Relaxed surfaces of MoBO3 (R-3c)

Miller indices refer to the conventional cell with roughly a = 4.8 Å, c = 15.2 Å. A slab's termination, or an adsorbate's site, needn't be the most stable one. Unless it was free, the lattice is the bulk crystal's, which may come from another functional.

A (10-17) slab (24 B, 24 Mo and 72 O atoms), relaxed in r2SCAN+U:
120
Lattice="9.6021 0 0 -2.4213 10.9641 0 0 0 26.2948" pbc="T T F"
O 1.155 8.574 7.129
O 3.458 8.199 7.253
O -1.229 8.653 7.278
B 2.454 8.981 7.54
O 6.035 8.944 7.827
B 7.278 9.34 7.809
Mo 0.162 10.19 7.907
O 2.323 10.204 8.189
O 1.664 4.455 8.331
O 6.474 4.482 8.321
O -1.827 10.553 8.329
Mo 0.023 7.337 8.366
Mo 4.877 7.399 8.409
O -1.024 5.547 8.752
B 2.388 5.494 8.786
O 3.773 5.535 8.752
B 7.182 5.503 8.822
O 3.046 0.889 9.146
O 7.883 0.88 9.326
Mo 0.004 3.778 9.349
Mo 4.834 3.784 9.339
O 1.733 6.603 9.348
O 6.568 6.59 9.42
B 2.366 1.941 9.73
O 5.8 1.944 9.731
B 7.197 1.923 9.779
O 0.998 1.962 9.751
Mo 4.792 0.112 10.184
O -0.702 8.159 10.166
O 4.105 8.201 10.17
Mo 9.543 0.161 10.254
O 3.087 2.95 10.323
O 7.848 3.03 10.344
B -0.023 9.23 10.745
O 1.35 9.239 10.696
B 4.783 9.272 10.73
O 6.151 9.264 10.764
O 0.667 4.564 11.143
O 5.45 4.556 11.164
Mo 2.391 7.433 11.2
Mo 7.177 7.433 11.235
O -0.715 10.269 11.29
O 4.054 10.294 11.282
B -0.023 5.625 11.698
O 3.394 5.614 11.702
B 4.764 5.621 11.714
O 8.209 5.616 11.702
O 4.139 0.905 12.077
O 8.889 0.901 12.156
Mo 2.389 3.77 12.17
Mo 7.187 3.79 12.185
O 0.673 6.676 12.232
O 5.459 6.666 12.268
O 1.363 1.962 12.642
B -0.016 1.962 12.668
B 4.797 1.965 12.651
O 6.172 1.978 12.677
Mo 2.409 0.152 13.135
O -1.754 8.231 13.1
O 3.062 8.258 13.084
Mo 7.171 0.154 13.158
O 4.097 3.012 13.209
O 8.913 3.039 13.193
O 0.987 9.292 13.616
B 2.362 9.305 13.642
B 7.175 9.309 13.624
O 5.796 9.309 13.651
O 1.7 4.604 14.025
O 6.486 4.594 14.061
Mo -0.028 7.481 14.108
Mo 4.77 7.5 14.123
O -1.73 10.369 14.137
O 3.021 10.365 14.216
B 2.395 5.65 14.579
B 7.183 5.645 14.595
O -1.05 5.654 14.591
O 3.765 5.657 14.591
O 3.105 0.976 15.01
O 7.874 1.001 15.003
Mo -0.018 3.837 15.058
Mo 4.768 3.838 15.093
O 1.709 6.714 15.128
O 6.492 6.707 15.149
O 1.008 2.006 15.528
B 7.182 2.04 15.548
B 2.376 1.999 15.563
O 5.809 2.031 15.597
O -0.689 8.24 15.948
Mo 0.037 0.145 16.039
O 4.072 8.32 15.97
Mo 4.789 0.195 16.108
O 3.054 3.07 16.124
O 7.861 3.112 16.127
B -0.038 9.347 16.514
O 6.161 9.308 16.542
O 1.359 9.327 16.561
B 4.793 9.33 16.563
O 0.59 4.681 16.872
O 5.426 4.668 16.944
Mo 7.155 7.493 16.944
Mo 2.325 7.486 16.954
O -0.724 10.39 16.967
O 4.113 10.382 17.146
O 3.387 5.735 17.541
O 8.183 5.724 17.541
B -0.023 5.768 17.471
B 4.771 5.777 17.507
Mo 2.282 3.872 17.884
Mo 7.136 3.934 17.927
O 8.985 0.718 17.963
O 0.685 6.789 17.972
O 5.495 6.816 17.962
O 4.835 1.067 18.104
Mo 6.996 1.08 18.386
B -0.119 1.931 18.484
O 1.123 2.326 18.465
B 4.705 2.29 18.753
O 8.387 2.617 19.015
O 3.7 3.071 19.04
O 6.003 2.697 19.163
